Relaxed structures from a DFT study of these cases:
- tricarbonyl(trimethylenemethane)ruthenium adsorbed on a full inhibitor layer of methanethiol (bound by MeSH → CH3S* + ½ H2; 6.1 per nm²) on bare Cu(111)
- the reaction [CH3S]* + Ru(tmm)(CO)3 → [CH3S]Ru(tmm)(CO)2* + CO (Ru(tmm)(CO)3 = tricarbonyl(trimethylenemethane)ruthenium) at a full inhibitor layer of methanethiol (bound by MeSH → CH3S* + ½ H2; 6.1 per nm²) on bare Cu(111)
- tricarbonyl(trimethylenemethane)ruthenium adsorbed on a full inhibitor layer of methanethiol (bound by MeSH → CH3S* + ½ H2; 6.1 per nm²), less one molecule per cell, on bare Cu(111)
- the reaction [CH3S]* + Ru(tmm)(CO)3 → [CH3S]Ru(tmm)(CO)2* + CO (Ru(tmm)(CO)3 = tricarbonyl(trimethylenemethane)ruthenium) at a full inhibitor layer of methanethiol (bound by MeSH → CH3S* + ½ H2; 6.1 per nm²), less one molecule per cell, on bare Cu(111)
- the reaction Ru(tmm)(CO)3 → Ru(tmm)(CO)2* + CO* (Ru(tmm)(CO)3 = tricarbonyl(trimethylenemethane)ruthenium) at a full inhibitor layer of methanethiol (bound by MeSH → CH3S* + ½ H2; 6.1 per nm²), less one molecule per cell, on bare Cu(111)

They can include metastable forms and reference structures, such as a clean host or a free molecule. Learned potentials proposed many of the starting structures, and made any amorphous part.

A slab (C8Cu108H24S8), relaxed in r2SCAN+rVV10 with the first 54 atoms held:
148
Lattice="13.0813 0 0 -6.5407 11.3288 0 0 0 25" pbc="T T F"
Cu 2.907 0 6
Cu 7.267 0 6
Cu 11.628 0 6
Cu 0.727 1.259 6
Cu 5.087 1.259 6
Cu 9.448 1.259 6
Cu -1.454 2.518 6
Cu 2.907 2.518 6
Cu 7.267 2.518 6
Cu 0.727 3.776 6
Cu 5.087 3.776 6
Cu 9.448 3.776 6
Cu -1.454 5.035 6
Cu 2.907 5.035 6
Cu 7.267 5.035 6
Cu -3.634 6.294 6
Cu 0.727 6.294 6
Cu 5.087 6.294 6
Cu -1.454 7.553 6
Cu 2.907 7.553 6
Cu 7.267 7.553 6
Cu -3.634 8.811 6
Cu 0.727 8.811 6
Cu 5.087 8.811 6
Cu -5.814 10.07 6
Cu -1.453 10.07 6
Cu 2.907 10.07 6
Cu 1.454 0 8.056
Cu 5.814 0 8.056
Cu 10.174 0 8.056
Cu -0.727 1.259 8.056
Cu 3.634 1.259 8.056
Cu 7.994 1.259 8.056
Cu 1.454 2.518 8.056
Cu 5.814 2.518 8.056
Cu 10.174 2.518 8.056
Cu -0.727 3.776 8.056
Cu 3.634 3.776 8.056
Cu 7.994 3.776 8.056
Cu -2.907 5.035 8.056
Cu 1.454 5.035 8.056
Cu 5.814 5.035 8.056
Cu -0.727 6.294 8.056
Cu 3.634 6.294 8.056
Cu 7.994 6.294 8.056
Cu -2.907 7.553 8.056
Cu 1.454 7.553 8.056
Cu 5.814 7.553 8.056
Cu -5.087 8.811 8.056
Cu -0.727 8.811 8.056
Cu 3.634 8.811 8.056
Cu -2.907 10.07 8.056
Cu 1.454 10.07 8.056
Cu 5.814 10.07 8.056
Cu 10.896 1.248 10.138
Cu 2.178 1.25 10.138
Cu 6.551 1.262 10.094
Cu 0.006 2.496 10.091
Cu 4.35 2.515 10.083
Cu 8.733 2.51 10.079
Cu 2.162 3.75 10.108
Cu 6.528 3.771 10.143
Cu 10.901 3.768 10.148
Cu -0.025 5.021 10.099
Cu 4.37 5.027 10.111
Cu 8.719 5.019 10.091
Cu -2.174 6.286 10.086
Cu 2.173 6.273 10.061
Cu 6.524 6.276 10.093
Cu 8.694 7.547 10.102
Cu -0.023 7.551 10.105
Cu 4.36 7.551 10.114
Cu -2.175 8.801 10.126
Cu 2.155 8.803 10.096
Cu 6.522 8.798 10.149
Cu -4.374 10.059 10.084
Cu 0.003 10.065 10.089
Cu 4.361 10.054 10.088
Cu -2.193 11.309 10.105
Cu 2.172 11.326 10.115
Cu 6.522 11.304 10.115
Cu 0.714 1.172 12.14
Cu 5.106 1.257 12.067
Cu 7.297 2.525 12.142
Cu 0.724 3.853 12.139
Cu 7.32 5.024 12.142
Cu 2.89 5.054 12.085
Cu -3.62 6.291 12.078
Cu 0.755 6.292 12.083
Cu 2.864 7.526 12.093
Cu -3.609 8.752 12.105
Cu 2.882 10.032 12.089
Cu 7.252 0.043 12.159
Cu 9.425 1.213 12.165
Cu -1.426 2.506 12.163
Cu 2.89 2.509 12.176
Cu 5.102 3.778 12.201
Cu 9.448 3.8 12.161
Cu -1.482 5.029 12.206
Cu 5.01 6.313 12.18
Cu -1.461 7.546 12.209
Cu 7.26 7.504 12.176
Cu 0.729 8.748 12.177
Cu 5.021 8.779 12.218
Cu 7.254 10.019 12.16
Cu -1.423 10.06 12.156
Cu -3.591 11.317 12.16
Cu 5.027 11.322 12.179
S 0.177 2.527 13.878
S 6.42 6.173 13.946
S -4.397 10.146 13.916
S 0.104 10.111 13.948
S 8.955 2.51 13.977
S 4.112 2.876 14.044
S -1.464 6.289 14.097
S 4.975 10.098 14.072
H 2.439 4.53 14.707
H -3.568 7.269 14.846
H 6.909 1.617 14.95
H 9.44 5.484 14.863
H 2.837 9.209 14.858
H 2.882 10.986 14.95
H 6.973 3.394 15.077
C 3.395 4.193 15.111
C -3.02 6.355 15.077
H 7.262 8.161 15.096
C 3.455 10.072 15.104
H -1.76 11.13 15.132
C 7.547 2.473 15.164
H 4.099 5.023 15.157
H -1.79 9.346 15.245
H 2.196 0.837 15.253
H 11.54 1.669 15.338
H -1.514 3.457 15.322
C -1.159 10.233 15.281
C -0.907 2.554 15.355
C 6.672 7.293 15.386
C -4.753 11.167 15.404
H -5.835 11.207 15.532
H 5.69 7.612 15.732
H 3.245 3.767 16.103
H -2.732 6.355 16.129
H 3.784 10.01 16.142
H 7.98 2.382 16.159
H -0.262 2.554 16.232
H 7.182 6.716 16.157
H -0.62 10.283 16.226
H -4.28 10.675 16.253

A slab (C15Cu108H30O3RuS8), relaxed in r2SCAN+rVV10 with the first 54 atoms held:
165
Lattice="13.0813 0 0 -6.5407 11.3288 0 0 0 27.5" pbc="T T F"
Cu 2.907 0 6
Cu 7.267 0 6
Cu 11.628 0 6
Cu 0.727 1.259 6
Cu 5.087 1.259 6
Cu 9.448 1.259 6
Cu -1.454 2.518 6
Cu 2.907 2.518 6
Cu 7.267 2.518 6
Cu 0.727 3.776 6
Cu 5.087 3.776 6
Cu 9.448 3.776 6
Cu -1.454 5.035 6
Cu 2.907 5.035 6
Cu 7.267 5.035 6
Cu -3.634 6.294 6
Cu 0.727 6.294 6
Cu 5.087 6.294 6
Cu -1.454 7.553 6
Cu 2.907 7.553 6
Cu 7.267 7.553 6
Cu -3.634 8.811 6
Cu 0.727 8.811 6
Cu 5.087 8.811 6
Cu -5.814 10.07 6
Cu -1.453 10.07 6
Cu 2.907 10.07 6
Cu 1.454 0 8.055
Cu 5.814 0 8.055
Cu 10.174 0 8.055
Cu -0.727 1.259 8.055
Cu 3.634 1.259 8.055
Cu 7.994 1.259 8.055
Cu 1.454 2.518 8.055
Cu 5.814 2.518 8.055
Cu 10.174 2.518 8.055
Cu -0.727 3.776 8.055
Cu 3.634 3.776 8.055
Cu 7.994 3.776 8.055
Cu -2.907 5.035 8.055
Cu 1.454 5.035 8.055
Cu 5.814 5.035 8.055
Cu -0.727 6.294 8.055
Cu 3.634 6.294 8.055
Cu 7.994 6.294 8.055
Cu -2.907 7.553 8.055
Cu 1.454 7.553 8.055
Cu 5.814 7.553 8.055
Cu -5.087 8.811 8.055
Cu -0.727 8.811 8.055
Cu 3.634 8.811 8.055
Cu -2.907 10.07 8.055
Cu 1.454 10.07 8.055
Cu 5.814 10.07 8.055
Cu 13.069 0.011 10.12
Cu 6.535 1.234 10.1
Cu 2.149 1.266 10.114
Cu 10.906 1.273 10.122
Cu 0.004 2.511 10.109
Cu 4.357 2.5 10.077
Cu 8.717 2.502 10.086
Cu 6.512 3.741 10.121
Cu 2.189 3.792 10.107
Cu -0.034 5.034 10.121
Cu 8.703 5.008 10.113
Cu -2.183 6.277 10.14
Cu 2.158 6.267 10.072
Cu 6.524 6.265 10.115
Cu 0.013 7.541 10.114
Cu 4.379 7.516 10.082
Cu 8.706 7.534 10.086
Cu -2.19 8.8 10.098
Cu 2.192 8.798 10.087
Cu 6.534 8.814 10.103
Cu -4.365 10.061 10.099
Cu -0.011 10.053 10.095
Cu 4.374 10.071 10.069
Cu -2.207 11.325 10.11
Cu 2.181 11.311 10.102
Cu -2.177 3.778 10.174
Cu 4.342 5.021 10.168
Cu 2.886 0.088 12.147
Cu 5.073 1.239 12.135
Cu 9.488 1.187 12.118
Cu 7.243 2.471 12.135
Cu 2.888 2.559 12.101
Cu 0.772 3.815 12.096
Cu 7.228 4.925 12.145
Cu 9.345 6.218 12.123
Cu 2.903 7.511 12.06
Cu -1.319 7.602 12.114
Cu 7.229 7.592 12.1
Cu 5.046 8.742 12.103
Cu -3.691 8.842 12.121
Cu 0.835 8.768 12.143
Cu 2.96 10.025 12.114
Cu -1.536 10.098 12.12
Cu 7.191 10.069 12.125
Cu 0.782 11.316 12.142
Cu 11.605 0.009 12.153
Cu -1.408 2.519 12.208
Cu 4.995 3.758 12.203
Cu 9.467 3.769 12.162
Cu 0.722 6.271 12.211
Cu 0.726 1.261 12.256
Cu -1.461 5.053 12.325
Cu 2.854 5.055 12.348
Cu 5.076 6.246 12.312
C 3.506 6.5 13.613
S -2.855 7.514 13.698
S 8.715 2.418 13.84
S -0.074 10.095 13.801
S 6.778 6.187 13.917
S -4.647 10.448 13.922
S 5.09 2.4 14.048
S 4.698 9.977 13.954
S -0.11 2.381 14.155
Ru 0.158 4.825 14.515
C -1.755 4.879 14.539
H 2.791 1.964 14.803
O 3.551 6.77 14.752
C 0.427 6.595 14.949
H 2.606 9.169 14.92
H 2.696 10.955 14.892
H 11.529 0.746 15.134
C 3.794 1.714 15.143
O -2.759 4.829 15.131
C 3.247 10.034 15.08
H 3.906 0.631 15.156
H 2.788 3.952 15.299
C 11.809 1.757 15.415
H 10.934 2.4 15.444
H 5.473 4.795 15.401
C -3.191 7.886 15.442
H 6.298 0.46 15.495
C 6.144 5.642 15.544
O 0.586 7.617 15.465
C -0.113 10.708 15.52
C 8.234 2.557 15.605
H -4.268 7.799 15.595
H -2.86 8.904 15.636
H 6.748 10.534 15.624
C -5.318 10.922 15.555
H 1.231 0.675 15.674
H 7.152 2.672 15.651
C 1.959 4.503 15.735
H 8.744 3.425 16.014
H 5.617 6.474 16.005
H -0.941 10.226 16.036
H 0.822 10.434 16.003
H 8.55 1.65 16.119
H 3.964 2.13 16.135
H 7.007 5.352 16.142
H 2.301 5.48 16.066
H -2.653 7.168 16.059
H 3.637 10.023 16.099
H -4.681 10.455 16.308
H -0.745 1.764 16.367
C -0.162 4.544 16.655
C 1.128 3.84 16.758
H -1.056 3.998 16.951
H -0.157 5.538 17.103
H 2.316 2.217 17.448
C 1.364 2.73 17.477
H 0.61 2.335 18.149

A slab (C15Cu108H30O3RuS8), relaxed in r2SCAN+rVV10 with the first 54 atoms held:
165
Lattice="13.0813 0 0 -6.5407 11.3288 0 0 0 27.5" pbc="T T F"
Cu 2.907 0 6
Cu 7.267 0 6
Cu 11.628 0 6
Cu 0.727 1.259 6
Cu 5.087 1.259 6
Cu 9.448 1.259 6
Cu -1.454 2.518 6
Cu 2.907 2.518 6
Cu 7.267 2.518 6
Cu 0.727 3.776 6
Cu 5.087 3.776 6
Cu 9.448 3.776 6
Cu -1.454 5.035 6
Cu 2.907 5.035 6
Cu 7.267 5.035 6
Cu -3.634 6.294 6
Cu 0.727 6.294 6
Cu 5.087 6.294 6
Cu -1.454 7.553 6
Cu 2.907 7.553 6
Cu 7.267 7.553 6
Cu -3.634 8.811 6
Cu 0.727 8.811 6
Cu 5.087 8.811 6
Cu -5.814 10.07 6
Cu -1.453 10.07 6
Cu 2.907 10.07 6
Cu 1.454 0 8.055
Cu 5.814 0 8.055
Cu 10.174 0 8.055
Cu -0.727 1.259 8.055
Cu 3.634 1.259 8.055
Cu 7.994 1.259 8.055
Cu 1.454 2.518 8.055
Cu 5.814 2.518 8.055
Cu 10.174 2.518 8.055
Cu -0.727 3.776 8.055
Cu 3.634 3.776 8.055
Cu 7.994 3.776 8.055
Cu -2.907 5.035 8.055
Cu 1.454 5.035 8.055
Cu 5.814 5.035 8.055
Cu -0.727 6.294 8.055
Cu 3.634 6.294 8.055
Cu 7.994 6.294 8.055
Cu -2.907 7.553 8.055
Cu 1.454 7.553 8.055
Cu 5.814 7.553 8.055
Cu -5.087 8.811 8.055
Cu -0.727 8.811 8.055
Cu 3.634 8.811 8.055
Cu -2.907 10.07 8.055
Cu 1.454 10.07 8.055
Cu 5.814 10.07 8.055
Cu 13.07 0.012 10.118
Cu 6.541 1.245 10.101
Cu 2.146 1.27 10.139
Cu 10.91 1.278 10.107
Cu 0.01 2.493 10.136
Cu 4.359 2.494 10.081
Cu 8.73 2.51 10.075
Cu 2.181 3.75 10.102
Cu 6.54 3.759 10.103
Cu -0.025 5.025 10.123
Cu 4.329 5.035 10.11
Cu 8.733 5.017 10.105
Cu -2.176 6.275 10.127
Cu 2.156 6.278 10.098
Cu 6.53 6.256 10.076
Cu 0 7.542 10.135
Cu 4.342 7.528 10.095
Cu 8.706 7.543 10.1
Cu -2.192 8.802 10.109
Cu 2.187 8.793 10.121
Cu 6.525 8.781 10.102
Cu -4.372 10.077 10.088
Cu -0.011 10.052 10.092
Cu 4.375 10.064 10.075
Cu -2.188 11.314 10.101
Cu 2.18 11.313 10.093
Cu -2.17 3.775 10.184
Cu 7.328 0.002 12.13
Cu 11.585 0.048 12.127
Cu 2.957 0.081 12.115
Cu 5.131 1.237 12.143
Cu 9.468 1.239 12.089
Cu 7.255 2.511 12.122
Cu 0.768 3.791 12.112
Cu 5.093 3.828 12.081
Cu 7.326 4.991 12.129
Cu 9.43 6.248 12.123
Cu 7.216 7.487 12.132
Cu -1.385 7.571 12.14
Cu 0.777 8.787 12.141
Cu 5.028 8.753 12.117
Cu -3.736 8.903 12.114
Cu 7.13 9.993 12.082
Cu -1.507 10.074 12.148
Cu 2.934 10.055 12.127
Cu -1.403 2.516 12.216
Cu 2.924 2.557 12.18
Cu 9.476 3.76 12.2
Cu 2.859 5.016 12.166
Cu 0.707 6.267 12.218
Cu 5.033 6.281 12.161
Cu 2.862 7.496 12.16
Cu -1.455 5.042 12.309
Cu 0.746 1.21 12.377
S -2.9 7.714 13.764
S 4.43 2.418 13.909
S 8.58 2.534 13.928
S 6.462 6.088 13.922
C 3.291 7.187 13.92
S 4.541 10.106 13.926
S -0.068 10.235 13.869
S -4.899 10.751 13.85
S -0.185 2.472 14.191
Ru 0.13 4.898 14.511
C -1.779 5.003 14.559
C 0.467 6.657 14.935
O 3.571 7.126 15.029
H 2.442 9.532 15.031
O -2.785 4.997 15.145
H 7.871 7.68 15.084
H 6.147 8.155 15.127
H 2.787 11.285 15.072
H 3.799 0.479 15.195
H 11.503 0.838 15.225
H 6.341 0.887 15.246
H 2.719 3.898 15.249
C 6.85 7.328 15.219
C 3.211 10.286 15.18
C 3.684 1.551 15.338
H 6.681 3.247 15.255
H 2.633 1.816 15.39
H 10.825 2.472 15.439
C 7.758 3.243 15.413
C -2.564 8.331 15.449
C 11.732 1.872 15.46
O 0.677 7.668 15.46
H -1.497 8.515 15.543
C -0.083 11.155 15.453
H 8.127 4.254 15.554
H -3.125 9.255 15.581
H 6.528 10.494 15.561
C -5.538 10.887 15.562
C 1.945 4.519 15.693
H 1.01 0.6 15.878
H 2.368 5.475 15.995
H 0.858 10.964 15.962
H -0.907 10.785 16.06
H 4.203 1.888 16.235
H 6.734 6.832 16.182
H -2.887 7.57 16.159
H 3.671 10.167 16.161
H -4.901 10.288 16.211
H 8.03 2.615 16.261
H -0.84 1.946 16.42
C -0.163 4.672 16.659
C 1.107 3.933 16.762
H -1.067 4.155 16.977
H -0.127 5.673 17.092
H 2.262 2.317 17.522
C 1.32 2.85 17.528
H 0.563 2.512 18.228

A slab (C15Cu108H30O3RuS8), relaxed in r2SCAN+rVV10 with the first 54 atoms held:
165
Lattice="13.0813 0 0 -6.5407 11.3288 0 0 0 27.5" pbc="T T F"
Cu 2.907 0 6
Cu 7.267 0 6
Cu 11.628 0 6
Cu 0.727 1.259 6
Cu 5.087 1.259 6
Cu 9.448 1.259 6
Cu -1.454 2.518 6
Cu 2.907 2.518 6
Cu 7.267 2.518 6
Cu 0.727 3.776 6
Cu 5.087 3.776 6
Cu 9.448 3.776 6
Cu -1.454 5.035 6
Cu 2.907 5.035 6
Cu 7.267 5.035 6
Cu -3.634 6.294 6
Cu 0.727 6.294 6
Cu 5.087 6.294 6
Cu -1.454 7.553 6
Cu 2.907 7.553 6
Cu 7.267 7.553 6
Cu -3.634 8.811 6
Cu 0.727 8.811 6
Cu 5.087 8.811 6
Cu -5.814 10.07 6
Cu -1.453 10.07 6
Cu 2.907 10.07 6
Cu 1.454 0 8.055
Cu 5.814 0 8.055
Cu 10.174 0 8.055
Cu -0.727 1.259 8.055
Cu 3.634 1.259 8.055
Cu 7.994 1.259 8.055
Cu 1.454 2.518 8.055
Cu 5.814 2.518 8.055
Cu 10.174 2.518 8.055
Cu -0.727 3.776 8.055
Cu 3.634 3.776 8.055
Cu 7.994 3.776 8.055
Cu -2.907 5.035 8.055
Cu 1.454 5.035 8.055
Cu 5.814 5.035 8.055
Cu -0.727 6.294 8.055
Cu 3.634 6.294 8.055
Cu 7.994 6.294 8.055
Cu -2.907 7.553 8.055
Cu 1.454 7.553 8.055
Cu 5.814 7.553 8.055
Cu -5.087 8.811 8.055
Cu -0.727 8.811 8.055
Cu 3.634 8.811 8.055
Cu -2.907 10.07 8.055
Cu 1.454 10.07 8.055
Cu 5.814 10.07 8.055
Cu 2.166 1.242 10.107
Cu 6.517 1.219 10.119
Cu -0.011 2.526 10.079
Cu 4.375 2.504 10.066
Cu 8.726 2.496 10.087
Cu 6.537 3.746 10.094
Cu 2.196 3.792 10.084
Cu 10.903 3.769 10.103
Cu 4.388 5.026 10.096
Cu 8.709 5.029 10.092
Cu -0.024 5.05 10.113
Cu -2.175 6.257 10.11
Cu 2.179 6.301 10.085
Cu 6.526 6.276 10.101
Cu 8.72 7.549 10.116
Cu -0.014 7.575 10.084
Cu -2.198 8.802 10.062
Cu 2.172 8.766 10.146
Cu 6.497 8.783 10.104
Cu -0.001 10.041 10.138
Cu -4.385 10.064 10.086
Cu 4.384 10.064 10.115
Cu -2.213 11.312 10.134
Cu 2.172 11.301 10.11
Cu 6.506 11.325 10.135
Cu 10.894 1.208 10.175
Cu 4.336 7.526 10.187
Cu 0.705 1.401 12.104
Cu 2.934 2.546 12.059
Cu 7.208 2.458 12.097
Cu 11.539 2.48 12.11
Cu 5.063 3.777 12.135
Cu 9.463 3.82 12.082
Cu 0.852 3.883 12.079
Cu 7.275 4.951 12.119
Cu 2.973 5.111 12.082
Cu 9.43 6.316 12.139
Cu 0.72 6.392 12.055
Cu -1.453 7.581 12.052
Cu 7.282 7.573 12.109
Cu -1.429 10.013 12.13
Cu 2.957 10.019 12.076
Cu 7.22 9.95 12.069
Cu 2.763 0.035 12.209
Cu 5.009 1.198 12.165
Cu 9.414 1.212 12.189
Cu -3.621 8.839 12.151
Cu 0.684 11.31 12.156
Cu -1.444 5.005 12.339
Cu 5.128 6.296 12.264
Cu 0.75 8.791 12.323
Cu 5.046 8.806 12.255
Cu 2.951 7.542 12.416
Cu 5.005 11.31 12.611
S 0.536 0.006 13.793
S 8.572 2.63 13.838
S -0.383 3.445 13.841
H 0.506 6.018 13.934
S 6.771 6.156 13.908
S -2.751 10.277 13.942
S 4.864 2.522 14.005
H 2.612 4.943 13.975
C 3.153 5.911 14.035
S -2.355 6.409 13.957
C 0.952 7.021 14.05
S 1.235 10.314 14.123
H 2.453 2.471 14.55
C 10.78 0.29 14.553
H 4.094 5.792 14.554
C 2.292 6.945 14.551
H 0.264 7.669 14.58
Ru 3.552 9.754 14.723
H -4.478 8.956 15.044
C 3.393 2.531 15.102
H 9.511 4.694 15.148
C 5.246 9.02 15.06
O 11.001 1.232 15.206
H 5.808 4.446 15.317
C -3.459 9.255 15.287
C -3.26 5.711 15.389
H -2.83 8.376 15.404
H -0.695 10.966 15.389
H 7.01 1.801 15.469
C 8.033 2.169 15.528
C 6.297 5.402 15.51
C 0.737 0.397 15.559
C -0.345 4.081 15.559
H -0.498 5.16 15.566
H 8.954 6.342 15.564
C 2.731 7.816 15.601
O 6.194 8.608 15.575
C 0.146 10.308 15.597
H 0.35 1.401 15.721
H 3.418 3.446 15.696
H 1.798 0.347 15.789
H 3.486 1.666 15.758
H -0.226 9.301 15.793
H 8.711 1.414 15.918
H 0.631 3.838 15.983
H 5.644 6.088 16.05
H -1.135 3.575 16.113
H 7.206 5.244 16.087
H 8.075 3.061 16.153
H 3.551 7.411 16.189
H 1.913 8.144 16.236
H -3.446 9.852 16.2
H 6.726 11.003 16.156
H -2.601 5.722 16.256
H 0.719 10.67 16.449
C 3.309 10.225 16.516
O 3.228 10.514 17.625

A slab (C8Cu108H24S8), relaxed in r2SCAN+rVV10 with the first 54 atoms held:
148
Lattice="13.0813 0 0 -6.5407 11.3288 0 0 0 25" pbc="T T F"
Cu 2.907 0 6
Cu 7.267 0 6
Cu 11.628 0 6
Cu 0.727 1.259 6
Cu 5.087 1.259 6
Cu 9.448 1.259 6
Cu -1.454 2.518 6
Cu 2.907 2.518 6
Cu 7.267 2.518 6
Cu 0.727 3.776 6
Cu 5.087 3.776 6
Cu 9.448 3.776 6
Cu -1.454 5.035 6
Cu 2.907 5.035 6
Cu 7.267 5.035 6
Cu -3.634 6.294 6
Cu 0.727 6.294 6
Cu 5.087 6.294 6
Cu -1.454 7.553 6
Cu 2.907 7.553 6
Cu 7.267 7.553 6
Cu -3.634 8.811 6
Cu 0.727 8.811 6
Cu 5.087 8.811 6
Cu -5.814 10.07 6
Cu -1.453 10.07 6
Cu 2.907 10.07 6
Cu 1.454 0 8.056
Cu 5.814 0 8.056
Cu 10.174 0 8.056
Cu -0.727 1.259 8.056
Cu 3.634 1.259 8.056
Cu 7.994 1.259 8.056
Cu 1.454 2.518 8.056
Cu 5.814 2.518 8.056
Cu 10.174 2.518 8.056
Cu -0.727 3.776 8.056
Cu 3.634 3.776 8.056
Cu 7.994 3.776 8.056
Cu -2.907 5.035 8.056
Cu 1.454 5.035 8.056
Cu 5.814 5.035 8.056
Cu -0.727 6.294 8.056
Cu 3.634 6.294 8.056
Cu 7.994 6.294 8.056
Cu -2.907 7.553 8.056
Cu 1.454 7.553 8.056
Cu 5.814 7.553 8.056
Cu -5.087 8.811 8.056
Cu -0.727 8.811 8.056
Cu 3.634 8.811 8.056
Cu -2.907 10.07 8.056
Cu 1.454 10.07 8.056
Cu 5.814 10.07 8.056
Cu 10.889 1.247 10.083
Cu 2.204 1.25 10.104
Cu 6.554 1.263 10.107
Cu 0.007 2.492 10.094
Cu 4.35 2.513 10.08
Cu 8.721 2.499 10.124
Cu 2.153 3.743 10.123
Cu 6.508 3.758 10.099
Cu 10.864 3.776 10.123
Cu -0.015 5.003 10.089
Cu 4.36 5.026 10.112
Cu 8.717 5.031 10.102
Cu -2.185 6.276 10.131
Cu 2.169 6.268 10.07
Cu 6.528 6.295 10.116
Cu -0.014 7.538 10.1
Cu 4.354 7.545 10.076
Cu 8.712 7.547 10.104
Cu -2.182 8.803 10.107
Cu 2.165 8.813 10.121
Cu 6.547 8.824 10.116
Cu -4.357 10.045 10.136
Cu 0.01 10.057 10.09
Cu 4.357 10.055 10.125
Cu -2.197 11.298 10.122
Cu 2.168 11.319 10.12
Cu 6.54 11.31 10.084
Cu 11.716 0.024 12.111
Cu 0.758 1.247 12.096
Cu 5.076 1.267 12.067
Cu -1.444 2.503 12.073
Cu 2.847 5.044 12.088
Cu 7.224 5.028 12.078
Cu 0.734 6.269 12.096
Cu -1.404 7.542 12.134
Cu 2.871 7.511 12.083
Cu 7.297 7.576 12.14
Cu 5.074 8.792 12.14
Cu 2.954 0.017 12.208
Cu 7.236 0.056 12.152
Cu 9.457 1.25 12.154
Cu 2.91 2.505 12.19
Cu 7.222 2.527 12.178
Cu 0.722 3.712 12.212
Cu 5.073 3.769 12.183
Cu 9.449 3.779 12.201
Cu -1.468 5.031 12.178
Cu 4.994 6.245 12.17
Cu 9.381 6.241 12.157
Cu 0.727 8.726 12.19
Cu -3.602 8.812 12.17
Cu 2.86 9.987 12.168
Cu -1.417 10.081 12.153
Cu 7.261 10.074 12.191
S 3.673 11.254 13.847
S -3.04 7.46 13.918
S 5.765 7.45 13.907
S 0.143 10.044 13.946
S -0.257 4.617 14.04
S 8.283 3.165 14.056
S 3.883 3.35 14.066
S -4.806 10.876 14.067
H 5.624 1.764 14.734
H 11.457 2.679 14.661
H 1.368 1.864 14.779
H 7.868 5.457 14.766
H -0.128 0.889 14.86
H 6.405 4.455 14.92
H -2.091 10.191 14.942
C 0.946 0.893 15.044
H 3.982 1.155 15.091
C 4.633 2.029 15.105
C 7.486 4.481 15.059
H 3.861 8.417 15.062
C -1.287 3.588 15.161
H 8.041 7.772 15.252
C 4.92 8.313 15.293
C -1.099 9.912 15.295
H 8.451 0.243 15.442
H -2.158 4.175 15.45
H 5.377 9.296 15.412
C 9.537 0.23 15.519
C -3.972 7.765 15.47
H -1.099 8.877 15.632
H 9.903 1.193 15.872
H -3.669 8.731 15.866
H -0.688 3.337 16.037
H 1.141 0.678 16.096
H 4.711 2.421 16.12
H 7.736 4.282 16.102
H -0.779 10.578 16.096
H -3.721 6.967 16.167
H 5.063 7.709 16.188
H 3.33 10.751 16.17
